Relaxed structures: R-3m Bi2Te2S(0001) on P63/mmc WSe2(0001)

4 cells of Bi2Te2S(0001) on 7 of WSe2(0001), with [11-20] along [5-4-10]; the film is strained by +2.5% and +2.5% in the plane and −3.4% along its normal. The learned potential PET-MAD placed the film on the substrate, for up to three pairs of terminations. DFT then relaxed up to 6 Å on each side of the interface, with the rest of the substrate held and the rest of the film rigid, and the same atoms of each slab alone.

The interface (24 Bi, 12 S, 56 Se, 24 Te and 28 W atoms), relaxed in r2SCAN+rVV10:
144
Lattice="-1.6497 8.5719 0 -6.5986 -5.7146 0 0 0 67.2" pbc="T T F"
Se -6.592 -1.912 7.01
Se -3.293 -1.912 7.01
Se -4.942 0.946 7.01
Se -1.643 0.946 7.01
Se -6.592 3.803 7.01
Se -3.293 3.803 7.01
Se -1.643 6.66 7.01
W -6.595 -3.817 8.673
W -4.945 -0.959 8.673
W -1.646 -0.959 8.673
W -6.595 1.898 8.673
W -3.296 1.898 8.673
W -4.945 4.755 8.673
W -1.646 4.755 8.673
Se -6.595 -1.912 10.334
Se -3.296 -1.912 10.334
Se -4.945 0.945 10.334
Se -1.646 0.945 10.334
Se -6.595 3.803 10.334
Se -3.296 3.803 10.334
Se -1.646 6.66 10.334
Se -6.599 -3.81 13.65
Se -4.949 -0.952 13.65
Se -1.65 -0.952 13.65
Se -6.599 1.905 13.65
Se -3.299 1.905 13.65
Se -4.949 4.762 13.65
Se -1.65 4.762 13.65
W -6.599 -1.905 15.316
W -3.299 -1.905 15.316
W -4.949 0.952 15.316
W -1.65 0.952 15.316
W -6.599 3.81 15.316
W -3.299 3.81 15.316
W -1.65 6.667 15.316
Se -6.599 -3.81 16.982
Se -4.949 -0.952 16.982
Se -1.65 -0.952 16.982
Se -6.599 1.905 16.982
Se -3.299 1.905 16.982
Se -4.949 4.762 16.982
Se -1.65 4.762 16.982
Se -6.599 -1.905 20.191
Se -3.299 -1.905 20.191
Se -4.949 0.952 20.191
Se -1.65 0.952 20.191
Se -6.599 3.81 20.191
Se -3.299 3.81 20.191
Se -1.65 6.667 20.191
W -6.599 -3.81 21.858
W -4.949 -0.952 21.858
W -1.65 -0.952 21.858
W -6.599 1.905 21.858
W -3.299 1.905 21.858
W -4.949 4.762 21.858
W -1.65 4.762 21.858
Se -6.599 -1.905 23.524
Se -3.299 -1.905 23.524
Se -4.949 0.952 23.524
Se -1.65 0.952 23.524
Se -6.599 3.81 23.524
Se -3.299 3.81 23.524
Se -1.65 6.667 23.524
Se -6.603 -3.802 26.804
Se -4.956 -0.945 26.805
Se -1.649 -0.943 26.805
Se -6.598 1.906 26.804
Se -3.299 1.909 26.804
Se -4.95 4.77 26.795
Se -1.647 4.774 26.805
W -6.602 -1.9 28.476
W -3.303 -1.897 28.464
W -4.947 0.956 28.475
W -1.651 0.958 28.474
W -6.601 3.812 28.462
W -3.298 3.817 28.463
W -1.65 6.675 28.476
Se -6.594 -3.81 30.138
Se -4.952 -0.952 30.141
Se -1.659 -0.947 30.14
Se -6.592 1.914 30.138
Se -3.297 1.92 30.137
Se -4.952 4.769 30.11
Se -1.656 4.773 30.141
Te -4.034 0.489 33.678
Te -0.733 3.344 33.677
Te -4.856 4.776 33.713
Te -1.571 7.633 33.675
Bi -5.688 -4.266 35.415
Bi -2.38 -1.405 35.418
Bi -6.51 0.02 35.399
Bi -3.205 2.871 35.417
S -4.869 -1.893 37.09
S -1.557 0.967 37.095
S -5.681 2.391 37.09
S -2.383 5.257 37.092
Bi -4.033 0.499 38.778
Bi -0.734 3.356 38.778
Bi -4.858 4.785 38.778
Bi -1.558 7.642 38.778
Te -5.682 -4.263 40.501
Te -2.382 -1.406 40.501
Te -6.506 0.023 40.501
Te -3.207 2.88 40.501
Te -4.85 -1.875 43.54
Te -1.551 0.982 43.54
Te -5.675 2.411 43.54
Te -2.376 5.268 43.54
Bi -4.027 0.504 45.262
Bi -0.728 3.361 45.262
Bi -4.852 4.79 45.262
Bi -1.552 7.647 45.262
S -5.677 -4.259 46.945
S -2.377 -1.401 46.945
S -6.502 0.027 46.945
S -3.202 2.885 46.945
Bi -4.858 -1.882 48.63
Bi -1.558 0.975 48.63
Bi -5.683 2.404 48.63
Bi -2.383 5.261 48.63
Te -4.032 0.499 50.353
Te -0.733 3.357 50.353
Te -4.857 4.785 50.353
Te -1.558 7.642 50.353
Te -5.675 -4.256 53.392
Te -2.376 -1.399 53.392
Te -6.5 0.03 53.392
Te -3.201 2.887 53.392
Bi -4.852 -1.877 55.114
Bi -1.552 0.98 55.114
Bi -5.676 2.409 55.114
Bi -2.377 5.266 55.114
S -4.021 0.507 56.787
S -0.722 3.365 56.787
S -4.846 4.793 56.787
S -1.546 7.65 56.787
Bi -5.678 -4.257 58.486
Bi -2.378 -1.399 58.486
Bi -6.503 0.029 58.486
Bi -3.203 2.887 58.486
Te -4.85 -1.878 60.204
Te -1.551 0.979 60.204
Te -5.675 2.408 60.204
Te -2.376 5.265 60.204

The strained slab of R-3m Bi2Te2S(0001) alone (24 Bi, 12 S and 24 Te atoms), relaxed in r2SCAN+rVV10:
60
Lattice="-1.6497 8.5719 0 -6.5986 -5.7146 0 0 0 40.32" pbc="T T F"
Te -4.039 0.481 6.896
Te -0.74 3.339 6.896
Te -4.864 4.767 6.896
Te -1.565 7.625 6.896
Bi -5.687 -4.274 8.62
Bi -2.388 -1.416 8.62
Bi -6.512 0.012 8.62
Bi -3.212 2.869 8.62
S -4.865 -1.902 10.304
S -1.566 0.955 10.304
S -5.69 2.384 10.304
S -2.391 5.241 10.304
Bi -4.038 0.49 11.99
Bi -0.739 3.348 11.99
Bi -4.863 4.776 11.99
Bi -1.564 7.633 11.99
Te -5.687 -4.272 13.713
Te -2.388 -1.414 13.713
Te -6.512 0.014 13.713
Te -3.212 2.872 13.713
Te -4.855 -1.884 16.752
Te -1.556 0.973 16.752
Te -5.68 2.402 16.752
Te -2.381 5.259 16.752
Bi -4.032 0.495 18.474
Bi -0.733 3.352 18.474
Bi -4.857 4.781 18.474
Bi -1.557 7.638 18.474
S -5.682 -4.267 20.157
S -2.383 -1.41 20.157
S -6.507 0.019 20.157
S -3.208 2.876 20.157
Bi -4.863 -1.891 21.842
Bi -1.564 0.967 21.842
Bi -5.688 2.395 21.842
Bi -2.388 5.252 21.842
Te -4.037 0.491 23.565
Te -0.738 3.348 23.565
Te -4.862 4.776 23.565
Te -1.563 7.634 23.565
Te -5.68 -4.265 26.604
Te -2.381 -1.408 26.604
Te -6.505 0.021 26.604
Te -3.206 2.878 26.604
Bi -4.857 -1.886 28.326
Bi -1.558 0.971 28.326
Bi -5.682 2.4 28.326
Bi -2.382 5.257 28.326
S -4.026 0.498 29.999
S -0.727 3.356 29.999
S -4.851 4.784 29.999
S -1.551 7.642 29.999
Bi -5.683 -4.266 31.698
Bi -2.384 -1.408 31.698
Bi -6.508 0.02 31.698
Bi -3.208 2.878 31.698
Te -4.856 -1.887 33.416
Te -1.556 0.971 33.416
Te -5.68 2.399 33.416
Te -2.381 5.257 33.416
